Relaxed surfaces of AsCuTe (Pbcn)

Miller indices refer to the conventional cell with roughly a = 12.4 Å, b = 7.1 Å, c = 6.7 Å. A slab's termination, or an adsorbate's site, needn't be the most stable one. Unless it was free, the lattice is the bulk crystal's, which may come from another functional.

A (100) slab with H added as an adsorbate (8 As, 8 Cu, 1 H and 8 Te atoms), relaxed in r2SCAN with the first 12 atoms held:
25
Lattice="6.7738 0 0 0 7.0584 0 0 0 24.5362" pbc="T T F"
Te 3.743 2.103 5.812
Te 0.357 4.955 5.812
Cu 6.094 2.739 6.396
Cu 2.707 4.319 6.396
As 0.477 1.157 7.686
As 3.864 5.902 7.686
As 3.033 1.135 8.135
As 6.42 5.924 8.135
Te 6.461 2.298 9.931
Te 3.075 4.76 9.931
Cu 3.911 2.34 9.954
Cu 0.524 4.719 9.954
Te 3.018 1.213 12.05
Cu 3.947 5.894 12.057
Te 6.482 5.887 12.055
Cu 0.47 1.292 12.18
As 3.084 4.641 13.855
As 6.459 2.343 14.114
As 3.951 2.353 14.252
As 0.478 4.651 14.278
Cu 2.951 0.827 15.724
Cu 6.404 6.253 15.774
Te 3.996 5.617 16.096
Te 0.831 0.958 17.096
H 1.401 6.938 18.255

A (100) slab with H added as an adsorbate (8 As, 8 Cu, 1 H and 8 Te atoms), relaxed in r2SCAN with the first 12 atoms held:
25
Lattice="6.7738 0 0 0 7.0584 0 0 0 24.5362" pbc="T T F"
Te 3.743 2.103 5.812
Te 0.357 4.955 5.812
Cu 6.094 2.739 6.396
Cu 2.707 4.319 6.396
As 0.477 1.157 7.686
As 3.864 5.902 7.686
As 3.033 1.135 8.135
As 6.42 5.924 8.135
Te 6.461 2.298 9.931
Te 3.075 4.76 9.931
Cu 3.911 2.34 9.954
Cu 0.524 4.719 9.954
Cu 0.521 1.163 12.102
Te 3.07 1.304 12.072
Te 6.385 5.803 12.109
Cu 3.864 5.935 12.052
As 6.357 2.233 13.991
As 2.655 5.277 14.035
As 3.894 2.352 14.329
H 2.009 6.7 14.252
As 0.218 4.666 14.409
Cu 2.856 0.697 15.628
Cu 5.886 6.276 15.764
Te 0.445 1.287 16.278
Te 3.631 5.461 16.464

A (100) slab with H added as an adsorbate (8 As, 8 Cu, 1 H and 8 Te atoms), relaxed in r2SCAN with the first 12 atoms held:
25
Lattice="6.7738 0 0 0 7.0584 0 0 0 24.5362" pbc="T T F"
Te 3.743 2.103 5.812
Te 0.357 4.955 5.812
Cu 6.094 2.739 6.396
Cu 2.707 4.319 6.396
As 0.477 1.157 7.686
As 3.864 5.902 7.686
As 3.033 1.135 8.135
As 6.42 5.924 8.135
Te 6.461 2.298 9.931
Te 3.075 4.76 9.931
Cu 3.911 2.34 9.954
Cu 0.524 4.719 9.954
Te 6.499 5.906 12.049
Cu 3.964 5.951 12.012
Te 3.015 1.248 12.088
Cu 0.482 1.279 12.138
As 6.308 2.444 13.944
As 3.402 4.67 13.954
H 1.806 4.467 14.063
As 3.86 2.283 14.353
As 6.702 4.83 14.416
Cu 2.639 0.764 15.664
Cu 5.678 6.459 15.826
Te 0.288 1.451 16.237
Te 3.434 5.561 16.42

A (100) slab (8 As, 8 Cu and 8 Te atoms), relaxed in r2SCAN with the first 12 atoms held:
24
Lattice="6.7738 0 0 0 7.0584 0 0 0 24.5362" pbc="T T F"
Te 3.743 2.103 5.812
Te 0.357 4.955 5.812
Cu 6.094 2.739 6.396
Cu 2.707 4.319 6.396
As 0.477 1.157 7.686
As 3.864 5.902 7.686
As 3.033 1.135 8.135
As 6.42 5.924 8.135
Te 6.461 2.298 9.931
Te 3.075 4.76 9.931
Cu 3.911 2.34 9.954
Cu 0.524 4.719 9.954
Cu 0.525 1.199 12.093
Te 3.075 1.234 12.104
Te 6.465 5.833 12.102
Cu 3.915 5.872 12.079
As 6.416 2.408 13.903
As 3.032 4.675 13.899
As 3.862 2.382 14.344
As 0.475 4.7 14.348
Cu 2.701 0.805 15.635
Cu 6.088 6.285 15.632
Te 0.35 1.44 16.224
Te 3.738 5.651 16.221
